Relaxed structures: Mg on CdSe(0001)

The contact is strained to fit the semiconductor's face, in one or more orientations, and the learned potential PET-MAD chose the terminations. DFT then relaxed each cell, with the semiconductor's middle held.

A periodic cell with two interfaces (Cd28Mg40Se36), relaxed in r2SCAN:
104
Lattice="8.6923 0 0 -4.3461 7.5277 0 0.8282 3.5626 42.7096" pbc="T T T"
Se 0 2.509 1.332
Se 4.346 2.509 1.332
Se -2.173 6.273 1.332
Se 2.173 6.273 1.332
Cd 2.173 3.764 2.212
Cd 6.519 3.764 2.212
Cd 0 7.528 2.212
Cd 4.346 7.528 2.212
Se 2.173 3.764 4.877
Se 6.519 3.764 4.877
Se 0 7.528 4.877
Se 4.346 7.528 4.877
Cd 0 2.509 5.757
Cd 4.346 2.509 5.757
Cd -2.173 6.273 5.757
Cd 2.173 6.273 5.757
Se 0.024 2.496 8.406
Se 4.372 2.501 8.409
Se -2.2 6.28 8.437
Se 2.208 6.26 8.439
Cd 6.554 3.749 9.249
Cd 0.01 7.509 9.203
Cd 2.196 3.73 9.271
Cd 4.345 7.558 9.379
Se 2.213 3.749 11.934
Se 6.568 3.791 11.902
Se 0 7.634 11.953
Se 4.308 7.595 12.059
Mg 0.055 5.041 12.479
Mg 4.385 5.039 12.601
Mg 2.017 1.364 13.023
Mg 6.595 1.41 12.988
Mg -0.08 7.662 14.555
Se 4.565 4.785 15.109
Se 0.163 5.062 15.094
Mg 5.491 2.248 16.291
Mg 3.824 7.223 16.439
Mg -1.994 8.67 16.531
Mg -0.16 2.831 16.576
Mg 2.562 4.249 16.622
Mg 6.57 5.528 16.572
Mg 0.778 6.735 17.133
Mg 7.284 1.648 19.111
Mg 4.96 3.926 19.073
Mg 5.584 7.113 19.075
Mg 1.724 2.826 19.175
Mg -0.656 4.935 19.235
Mg 2.523 6.006 19.267
Mg -0.143 8.364 19.298
Mg 4.3 5.67 21.644
Mg 3.622 2.47 21.743
Mg 6.714 3.462 21.696
Mg 1.077 4.604 21.73
Mg -1.371 6.754 21.712
Mg 4.843 8.851 21.695
Mg 1.756 7.831 21.752
Mg 2.798 4.145 24.127
Mg 6.126 5.267 24.149
Mg 0.446 6.423 24.225
Mg 8.465 3.07 24.265
Mg 3.534 7.354 24.252
Mg -2.12 8.433 24.397
Mg 5.327 2.228 24.533
Cd 4.211 5.126 26.194
Se 0.213 3.978 26.798
Se 1.407 8.436 26.909
Mg 2.654 2.941 27.116
Se -2.47 7.973 27.164
Cd 6.42 4.35 27.677
Mg 1.907 5.968 27.709
Mg 3.862 8.985 27.762
Mg -0.437 8.117 28.748
Cd 4.588 6.106 28.978
Se 3.142 2.819 29.815
Se 0.652 6.201 30.086
Se 3.154 9.864 30.123
Mg 0.895 3.652 30.848
Mg 5.373 3.665 30.769
Mg 2.893 7.387 30.829
Cd 6.49 6.369 31.058
Se 0.856 3.606 33.412
Se 5.215 3.593 33.362
Se 3.017 7.321 33.406
Se -1.36 7.367 33.416
Cd 0.809 6.115 34.295
Cd 5.192 6.091 34.333
Cd 3.027 9.844 34.283
Cd -1.316 9.888 34.287
Se 0.828 6.072 36.953
Se 5.174 6.072 36.953
Se -1.345 9.836 36.953
Se 3.001 9.836 36.953
Cd 0.828 3.563 37.833
Cd 5.174 3.563 37.833
Cd -1.345 7.327 37.833
Cd 3.001 7.327 37.833
Se 0.828 3.563 40.497
Se 5.174 3.563 40.497
Se -1.345 7.327 40.497
Se 3.001 7.327 40.497
Cd 0.828 6.072 41.377
Cd 5.174 6.072 41.377
Cd -1.345 9.836 41.377
Cd 3.001 9.836 41.377

A periodic cell with two interfaces (Cd49Mg86Se60), relaxed in r2SCAN:
195
Lattice="-2.1731 11.2916 0 -8.6923 -7.5277 0 1.9643 7.4966 44.36" pbc="T T T"
Se -8.692 -5.019 1.332
Se -6.519 -1.255 1.332
Se -2.173 -1.255 1.332
Se -8.692 2.509 1.332
Se -4.346 2.509 1.332
Se -6.519 6.273 1.332
Se -2.173 6.273 1.332
Cd -6.519 -3.764 2.212
Cd -8.692 0 2.212
Cd -4.346 0 2.212
Cd -6.519 3.764 2.212
Cd -2.173 3.764 2.212
Cd -4.346 7.528 2.212
Cd -2.173 11.292 2.212
Se -6.519 -3.764 4.877
Se -8.692 0 4.877
Se -4.346 0 4.877
Se -6.519 3.764 4.877
Se -2.173 3.764 4.877
Se -4.346 7.528 4.877
Se -2.173 11.292 4.877
Cd -8.692 -5.019 5.757
Cd -6.519 -1.255 5.757
Cd -8.692 2.509 5.757
Cd -4.346 2.509 5.757
Cd -6.519 6.273 5.757
Cd -2.173 6.273 5.757
Cd -4.346 10.037 5.757
Se -6.644 -1.257 8.394
Se -8.687 2.507 8.423
Se -4.354 2.56 8.374
Se -2.134 6.241 8.427
Se -6.465 6.271 8.396
Se 0.093 2.522 8.457
Se -4.385 10.066 8.493
Cd -4.482 0.054 9.143
Cd -6.405 -3.733 9.327
Cd -2.134 3.709 9.261
Cd -6.529 3.777 9.309
Cd -4.288 7.5 9.263
Cd -2.152 11.299 9.332
Cd -8.742 0.049 9.418
Se -5.084 0.264 11.741
Se -5.806 -3.412 11.914
Se -2.403 3.517 11.9
Se -6.457 3.921 11.966
Se -4.177 7.413 11.982
Se -1.847 11.308 11.987
Se -9.04 0.167 12.11
Mg -5.931 9.417 12.176
Mg -6.946 -1.215 12.866
Mg -4.541 2.487 12.899
Mg -8.405 2.696 13.038
Mg -2.076 5.832 13.069
Mg -6.34 6.231 13.065
Mg -0.714 2.043 13.197
Mg -2.648 9.141 13.241
Se 0.225 4.417 14.151
Se -4.742 10.613 14.179
Mg -4.64 -0.398 15.832
Mg -7.07 4.502 15.816
Mg -4.204 5.965 15.817
Mg -7.21 1.347 15.862
Mg -9.756 6.238 15.891
Mg -1.442 7.51 15.935
Mg -1.15 10.618 15.926
Mg -1.728 1.079 16.037
Mg -4.409 2.804 16.025
Mg -1.674 4.249 15.961
Mg -6.903 7.631 16.008
Mg -7.323 -1.786 16.099
Mg -4.044 9.081 16.15
Mg -3.573 1.127 18.529
Mg -0.721 2.617 18.533
Mg -6.279 2.892 18.498
Mg -3.422 4.331 18.542
Mg -8.891 4.63 18.497
Mg -0.563 5.805 18.523
Mg -6.055 6.047 18.535
Mg -8.744 7.784 18.522
Mg -0.383 8.966 18.525
Mg -6.392 -0.263 18.591
Mg -3.242 7.483 18.582
Mg -5.938 9.254 18.564
Mg -3.047 10.709 18.561
Mg -7.079 4.525 21.047
Mg -7.401 -1.849 21.121
Mg -7.266 1.335 21.12
Mg -4.405 2.774 21.084
Mg -1.564 4.24 21.079
Mg -4.235 5.963 21.103
Mg -1.4 7.409 21.132
Mg -6.907 7.72 21.114
Mg -1.246 10.591 21.109
Mg -3.896 12.342 21.125
Mg -1.047 13.803 21.05
Mg -4.574 -0.379 21.158
Mg -4.063 9.168 21.159
Mg -8.93 4.609 23.544
Mg -0.709 2.605 23.596
Mg -6.243 2.872 23.586
Mg -3.414 4.34 23.62
Mg -6.072 6.081 23.609
Mg -6.427 -0.306 23.744
Mg -3.53 1.17 23.702
Mg -0.524 5.775 23.688
Mg -3.257 7.507 23.731
Mg -8.743 7.835 23.667
Mg -0.386 8.961 23.694
Mg -5.894 9.251 23.697
Mg -3.095 10.722 23.798
Mg -7.132 4.522 25.997
Mg -4.573 -0.412 26.135
Mg -1.549 4.237 26.102
Mg -6.927 7.658 26.137
Mg -1.001 13.745 26.074
Mg -4.411 2.829 26.159
Mg -1.361 7.383 26.16
Mg -1.192 10.554 26.164
Mg -7.202 1.393 26.29
Mg -4.268 5.9 26.28
Mg -4.068 9.181 26.381
Mg -7.46 -1.95 26.498
Mg -3.776 12.501 26.472
Se -5.168 11.141 28.241
Cd -5.653 4.24 28.362
Se -2.647 7.933 28.425
Cd -0.246 11.985 28.417
Cd -2.331 14.594 28.459
Se -7.016 -0.116 28.583
Se -6.685 7.998 28.663
Mg -2.852 4.23 28.86
Mg -4.937 1.575 29.066
Mg -0.237 9.172 29.113
Mg -3.215 10.154 29.688
Mg -4.773 6.686 29.924
Mg -8.573 6.958 30.045
Mg -0.01 5.749 30.155
Mg -6.76 9.872 30.364
Cd -2.013 12.469 30.643
Cd -7.095 4.394 30.757
Se -2.783 5.192 31.349
Se -4.458 1.014 31.624
Se -0.356 8.321 31.645
Se -4.548 8.931 31.669
Se -8.86 8.971 31.78
Mg -4.82 3.658 32.242
Mg -4.214 11.475 32.414
Cd -6.72 6.61 32.479
Mg -0.217 10.859 32.461
Mg -6.725 0.102 32.615
Mg -2.582 7.454 32.574
Cd -2.054 14.263 32.666
Se -4.569 3.741 34.877
Se -6.737 7.479 35.04
Se -4.516 11.325 34.983
Se -0.239 11.255 35.015
Se -6.695 0.036 35.142
Se -2.436 7.499 35.105
Se -2.398 15.077 35.149
Cd -0.203 6.321 35.95
Cd -6.668 10.008 35.917
Cd -4.603 13.814 35.947
Cd -6.708 2.575 35.954
Cd -4.609 6.19 35.956
Cd -2.403 10.033 35.963
Cd -0.212 13.785 35.961
Se -6.728 2.478 38.603
Se -4.555 6.242 38.603
Se -0.209 6.242 38.603
Se -6.728 10.006 38.603
Se -2.382 10.006 38.603
Se -4.555 13.77 38.603
Se -0.209 13.77 38.603
Cd -6.728 -0.031 39.483
Cd -4.555 3.733 39.483
Cd -6.728 7.497 39.483
Cd -2.382 7.497 39.483
Cd -4.555 11.261 39.483
Cd -0.209 11.261 39.483
Cd -2.382 15.024 39.483
Se -6.728 -0.031 42.148
Se -4.555 3.733 42.148
Se -6.728 7.497 42.148
Se -2.382 7.497 42.148
Se -4.555 11.261 42.148
Se -0.209 11.261 42.148
Se -2.382 15.024 42.148
Cd -6.728 2.478 43.028
Cd -4.555 6.242 43.028
Cd -0.209 6.242 43.028
Cd -6.728 10.006 43.028
Cd -2.382 10.006 43.028
Cd -4.555 13.77 43.028
Cd -0.209 13.77 43.028

A periodic cell with two interfaces (Cd49Mg70Se60), relaxed in r2SCAN:
179
Lattice="-2.1731 11.2916 0 -8.6923 -7.5277 0 -1.0764 -1.9409 41.7215" pbc="T T T"
Se -8.692 -5.019 1.332
Se -6.519 -1.255 1.332
Se -2.173 -1.255 1.332
Se -8.692 2.509 1.332
Se -4.346 2.509 1.332
Se -6.519 6.273 1.332
Se -2.173 6.273 1.332
Cd -8.692 -7.528 2.212
Cd -6.519 -3.764 2.212
Cd -8.692 0 2.212
Cd -4.346 0 2.212
Cd -6.519 3.764 2.212
Cd -2.173 3.764 2.212
Cd -4.346 7.528 2.212
Se -8.692 -7.528 4.877
Se -6.519 -3.764 4.877
Se -8.692 0 4.877
Se -4.346 0 4.877
Se -6.519 3.764 4.877
Se -2.173 3.764 4.877
Se -4.346 7.528 4.877
Cd -8.692 -5.019 5.757
Cd -6.519 -1.255 5.757
Cd -2.173 -1.255 5.757
Cd -8.692 2.509 5.757
Cd -4.346 2.509 5.757
Cd -6.519 6.273 5.757
Cd -2.173 6.273 5.757
Se -8.696 -5.019 8.439
Se -6.504 -1.282 8.408
Se -2.147 -1.264 8.438
Se -4.374 2.481 8.423
Se -8.694 2.607 8.388
Se -2.245 6.219 8.408
Se -6.52 6.318 8.437
Cd -8.727 0.035 8.988
Cd -4.329 -0.027 9.321
Cd -2.197 3.705 9.333
Cd -6.497 3.811 9.307
Cd -8.704 -7.512 9.393
Cd -6.536 -3.778 9.375
Cd -4.351 7.541 9.394
Se -8.86 0.138 11.603
Se -4.358 -0.098 11.984
Se -2.311 3.639 12.012
Se -6.531 3.881 11.988
Se -8.675 -7.487 12.069
Se -6.545 -3.703 12.059
Se -4.313 7.511 12.101
Mg -2.072 6.186 12.544
Mg -6.784 -1.092 12.593
Mg -8.636 2.491 12.677
Mg -4.529 2.396 12.845
Mg -8.741 -4.952 12.894
Mg -2.162 -1.241 12.871
Mg -6.548 6.341 12.889
Se -8.857 -1.957 14.418
Se -6.768 1.082 14.368
Mg -7.545 -6.525 15.727
Mg -2.028 1.257 15.714
Mg -4.706 7.104 15.692
Mg -2.892 9.715 15.819
Mg -5.649 -3.899 15.879
Mg -3.803 -1.304 15.883
Mg -3.428 4.232 15.885
Mg -6.55 4.585 15.877
Mg -6.997 -0.99 16.033
Mg -10.394 -0.63 16.039
Mg -8.54 2.013 16.043
Mg -8.909 -3.892 16.061
Mg -5.027 1.74 16.13
Mg -9.206 -7.277 18.377
Mg -7.293 -4.672 18.491
Mg -2.332 -2.386 18.479
Mg -5.504 -2.05 18.501
Mg -3.69 0.493 18.513
Mg -10.067 1.092 18.532
Mg -1.94 3.125 18.483
Mg -8.204 3.768 18.5
Mg -3.231 6.02 18.541
Mg -8.722 -1.798 18.614
Mg -6.906 0.846 18.629
Mg -5.084 3.486 18.597
Mg -6.349 6.377 18.576
Mg -9.017 -5.395 20.998
Mg -2.167 -0.524 21.004
Mg -9.886 2.946 20.999
Mg -7.134 -2.895 21.127
Mg -8.56 0.08 21.107
Mg -3.534 2.36 21.083
Mg -1.758 4.973 21.107
Mg -8.054 5.5 21.145
Mg -3.039 7.842 21.1
Mg -4.008 -3.131 21.208
Mg -5.401 -0.256 21.157
Mg -6.675 2.639 21.178
Mg -4.876 5.212 21.178
Mg -9.188 -7.131 23.416
Mg -8.691 -1.813 23.496
Mg -3.684 0.521 23.554
Mg -10.05 1.098 23.573
Mg -1.845 3.16 23.612
Mg -8.235 3.597 23.596
Mg -2.233 -2.277 23.711
Mg -6.929 0.738 23.738
Mg -3.22 6.084 23.688
Mg -6.441 6.234 23.671
Mg -7.39 -4.71 23.783
Mg -5.539 -2.096 23.772
Se -10.133 -2.282 25.776
Cd -11.219 2.678 25.772
Se -3.656 1.803 25.88
Se -5.083 5.775 25.934
Cd -6.892 -6.487 26.125
Cd -8.346 1.712 26.058
Mg -6.09 3.343 26.198
Se -5.37 -2.033 26.45
Mg -7.861 -1.06 26.494
Mg -9.616 -5.595 26.562
Mg -2.958 -0.897 26.64
Mg -2.661 7.545 26.679
Mg -5.104 -4.525 27.147
Mg -5.478 0.595 27.697
Mg -3.326 4.368 27.671
Cd -9.837 2.856 28.186
Se -10.031 -4.401 28.899
Se -5.44 2.986 28.917
Se -3.227 6.635 29.059
Se -7.53 -0.787 29.157
Se -3.443 -0.503 29.166
Cd -6.751 -6.07 29.403
Mg -7.738 1.864 29.779
Mg -5.353 -2.065 29.886
Mg -9.747 -2.004 29.929
Cd -6.044 6.522 29.861
Cd -2.958 9.465 29.926
Mg -3.287 1.908 30.035
Se -7.585 -5.714 32.174
Se -5.48 5.575 32.341
Se -5.45 -1.982 32.442
Se -7.618 1.849 32.36
Se -9.755 -1.961 32.47
Se -3.297 9.338 32.536
Se -3.266 1.84 32.553
Cd -9.686 -6.918 33.29
Cd -7.601 -3.316 33.306
Cd -3.296 -3.264 33.333
Cd -9.76 0.576 33.306
Cd -5.48 0.552 33.302
Cd -7.671 4.378 33.298
Cd -3.293 4.392 33.306
Se -9.769 -6.959 35.965
Se -7.596 -3.196 35.965
Se -3.249 -3.196 35.965
Se -9.769 0.568 35.965
Se -5.422 0.568 35.965
Se -7.596 4.332 35.965
Se -3.249 4.332 35.965
Cd -7.596 -5.705 36.845
Cd -9.769 -1.941 36.845
Cd -5.422 -1.941 36.845
Cd -7.596 1.823 36.845
Cd -3.249 1.823 36.845
Cd -5.422 5.587 36.845
Cd -3.249 9.351 36.845
Se -7.596 -5.705 39.509
Se -9.769 -1.941 39.509
Se -5.422 -1.941 39.509
Se -7.596 1.823 39.509
Se -3.249 1.823 39.509
Se -5.422 5.587 39.509
Se -3.249 9.351 39.509
Cd -9.769 -6.959 40.389
Cd -7.596 -3.196 40.389
Cd -3.249 -3.196 40.389
Cd -9.769 0.568 40.389
Cd -5.422 0.568 40.389
Cd -7.596 4.332 40.389
Cd -3.249 4.332 40.389
